Relaxed point defects in GaB4As5 (I-4)

Each is one defect in a periodic cell, named by the atoms that it adds and removes. Nearby atoms may have rearranged, and its site needn't be the most stable one. Unless it was free, the lattice is the bulk crystal's, which may come from another functional.

One interstitial H atom (As40B32Ga8H, charge +1), loosely relaxed in r2SCAN+rVV10:
81
Lattice="-7.8106 7.8106 0 -7.8106 -7.8106 0 -7.8106 0 9.9172" pbc="T T T"
B -9.303 -3.125 0.006
Ga -7.798 -0.002 0.013
B -3.128 1.533 0.002
B -6.288 3.132 0.019
B -9.302 4.693 0.014
As -5.538 -3.042 1.031
As -10.026 -4.748 1.086
As -13.409 -3.04 1.09
As -9.988 3.041 1.086
As -11.685 -0.008 1.238
As -3.894 0.006 1.241
As -8.653 -1.725 1.4
As -14.701 1.698 1.374
As -6.935 1.7 1.398
As -8.657 6.111 1.399
B -8.627 -5.466 2.428
B -6.95 -2.411 2.395
Ga -11.719 -3.901 2.502
B -14.827 -2.389 2.474
B -10.18 -0.778 2.508
B -13.189 0.767 2.495
B -5.406 0.77 2.491
B -8.567 2.402 2.474
Ga -11.677 3.908 2.471
B -10.198 7.027 2.49
As -7.541 -4.098 3.489
As -6.097 -0.884 3.569
As -13.932 -0.846 3.574
As -17.33 0.846 3.568
As -9.487 0.862 3.566
As -7.796 3.908 3.723
As -12.577 -5.614 3.874
As -10.91 -2.167 3.893
As -12.504 2.181 3.863
As -10.839 5.602 3.878
H -8.499 -3.04 4.364
B -10.931 -6.286 4.941
B -12.477 6.303 4.948
B -14.101 -4.681 4.974
B -12.523 -1.473 4.97
Ga -15.627 0.004 4.965
Ga -7.795 -0.004 4.961
B -10.89 1.507 4.965
B -14.043 3.086 4.973
B -9.301 4.686 4.972
B -9.505 -2.991 5.159
As -13.416 -3.039 6.045
As -13.424 4.773 6.034
As -10.003 -4.765 6.059
As -9.999 3.049 6.054
As -19.508 0 6.195
As -11.711 0.019 6.218
As -16.468 -1.704 6.352
As -8.688 -1.621 6.439
As -14.749 1.694 6.355
As -6.937 1.698 6.355
B -13.204 -7.029 7.444
Ga -11.71 -3.89 7.443
B -14.826 -2.388 7.43
B -17.998 -0.778 7.447
B -16.377 2.41 7.437
B -8.575 2.41 7.436
Ga -11.714 3.906 7.435
B -14.838 5.42 7.439
B -10.211 -0.724 7.503
B -13.217 0.792 7.46
As -13.912 -0.854 8.528
As -17.303 0.858 8.52
As -13.898 6.956 8.531
As -9.516 0.902 8.551
As -15.602 -3.9 8.675
As -15.608 3.911 8.689
As -18.655 -2.205 8.828
As -10.835 -2.192 8.836
As -20.358 2.195 8.819
As -12.575 2.215 8.835
B -14.077 -4.678 9.903
B -20.287 -1.507 9.914
B -12.467 -1.486 9.891
Ga -7.815 -0.01 9.908
B -18.72 1.51 9.905

One interstitial H atom (As40B32Ga8H, charge -1), loosely relaxed in r2SCAN+rVV10:
81
Lattice="-7.8106 7.8106 0 -7.8106 -7.8106 0 -7.8106 0 9.9172" pbc="T T T"
B -9.302 4.689 0.007
Ga -15.575 0.068 0.065
As -10.095 -4.738 1.016
As -5.582 -3.069 1.053
As -10 3.038 1.078
As -5.64 4.783 1.066
As -11.655 -0.03 1.224
As -3.905 -0.002 1.226
As -8.636 -1.734 1.381
As -6.938 1.693 1.379
As -8.674 6.125 1.384
As -14.689 1.737 1.451
B -6.996 -2.431 2.448
B -13.145 0.748 2.431
Ga -11.757 -3.88 2.457
B -14.851 -2.38 2.457
B -10.155 -0.792 2.474
B -5.41 0.77 2.484
B -8.57 2.398 2.458
Ga -11.712 3.882 2.467
B -10.22 7.013 2.482
B -9.21 -5.131 2.838
H -10.1 -4.671 3.504
As -13.893 -0.854 3.54
As -9.484 0.853 3.548
As -6.1 -0.884 3.553
As -17.382 0.814 3.595
As -7.794 -3.898 3.732
As -7.798 3.905 3.707
As -12.545 2.166 3.849
As -12.577 -5.621 3.863
As -10.828 -2.195 3.867
As -10.854 5.579 3.863
B -12.475 -1.499 4.933
Ga -15.609 0 4.917
B -10.904 1.503 4.937
B -14.088 3.1 4.942
B -12.488 6.285 4.944
B -10.965 -6.347 4.984
B -14.099 -4.689 4.959
B -9.274 -3.082 5.005
Ga -7.787 -0.005 4.952
B -9.305 4.675 4.96
As -9.994 -4.771 6.037
As -13.393 -3.05 6.025
As -9.997 3.032 6.041
As -13.416 4.748 6.03
As -19.542 -0.028 6.215
As -11.691 -0.002 6.194
As -16.458 -1.709 6.329
As -14.751 1.686 6.331
As -6.934 1.693 6.349
As -8.654 -1.682 6.371
Ga -11.684 -3.913 7.42
B -14.816 -2.41 7.413
B -18.002 -0.79 7.432
B -13.215 0.771 7.426
B -16.386 2.392 7.417
B -8.573 2.391 7.427
Ga -11.707 3.897 7.42
B -14.824 5.416 7.427
B -13.221 -7.052 7.456
B -10.179 -0.77 7.463
As -13.904 -0.872 8.511
As -17.301 0.847 8.501
As -9.488 0.856 8.536
As -13.93 6.949 8.544
As -15.58 -3.927 8.67
As -15.612 3.898 8.666
As -18.644 -2.219 8.809
As -10.839 -2.209 8.823
As -20.345 2.191 8.798
As -12.574 2.19 8.805
B -14.049 -4.729 9.901
B -17.103 -3.137 9.901
B -20.285 -1.514 9.893
B -12.48 -1.511 9.899
Ga -15.607 -0.018 9.906
B -18.713 1.496 9.886
B -10.938 1.506 9.875
B -14.103 3.125 9.913

One interstitial H atom (As40B32Ga8H, atomic moments summing to 0.6 μB), relaxed in r2SCAN+rVV10:
81
Lattice="-7.8106 7.8106 0 -7.8106 -7.8106 0 -7.8106 0 9.9172" pbc="T T T"
B -9.298 -3.124 0.015
Ga -7.804 -0.009 0.02
B -3.12 1.544 0.013
B -6.288 3.135 0.019
B -9.305 4.69 0.014
As -5.545 -3.034 1.031
As -10.003 -4.748 1.108
As -13.405 -3.04 1.093
As -9.994 3.041 1.088
As -11.688 -0.009 1.239
As -3.891 0.008 1.242
As -14.712 1.653 1.339
As -8.651 -1.727 1.418
As -6.935 1.7 1.398
As -8.656 6.109 1.391
B -8.558 -5.483 2.403
B -6.942 -2.407 2.408
Ga -11.704 -3.887 2.511
B -14.829 -2.385 2.473
B -10.19 -0.782 2.513
B -13.191 0.769 2.49
B -5.402 0.775 2.496
B -8.568 2.4 2.475
Ga -11.692 3.901 2.475
B -10.19 7.033 2.491
As -7.432 -4.12 3.444
As -6.088 -0.88 3.569
As -13.961 -0.829 3.575
As -9.468 0.849 3.567
As -17.324 0.868 3.556
As -7.796 3.909 3.723
As -12.574 -5.605 3.875
As -10.946 -2.144 3.915
As -12.486 2.165 3.875
As -10.835 5.602 3.872
H -8.638 -3.126 4.394
B -10.926 -6.276 4.942
B -12.47 6.304 4.947
B -14.101 -4.675 4.976
B -12.557 -1.453 4.965
Ga -15.644 0.024 4.969
Ga -7.787 -0.02 4.966
B -10.872 1.489 4.959
B -14.008 3.081 4.963
B -9.301 4.687 4.973
B -9.561 -2.954 5.173
As -13.418 -3.031 6.049
As -13.42 4.766 6.022
As -10.019 -4.749 6.062
As -10 3.046 6.054
As -19.506 0.006 6.192
As -11.713 0.019 6.222
As -16.469 -1.699 6.353
As -8.708 -1.618 6.435
As -14.745 1.707 6.351
As -6.937 1.699 6.354
B -13.205 -7.032 7.443
B -14.828 -2.384 7.434
B -18 -0.774 7.449
B -16.386 2.416 7.428
B -8.574 2.411 7.438
Ga -11.715 3.915 7.431
B -14.844 5.414 7.416
Ga -11.715 -3.896 7.45
B -10.205 -0.716 7.51
B -13.218 0.799 7.464
As -13.91 -0.849 8.532
As -17.301 0.862 8.519
As -13.898 6.935 8.509
As -9.511 0.904 8.562
As -15.6 -3.899 8.68
As -15.61 3.911 8.682
As -18.648 -2.205 8.833
As -10.831 -2.19 8.833
As -20.367 2.195 8.825
As -12.569 2.22 8.839
B -14.082 -4.685 9.912
B -20.288 -1.509 9.909
B -12.462 -1.488 9.887
B -18.723 1.51 9.904
Ga -15.605 7.777 9.883
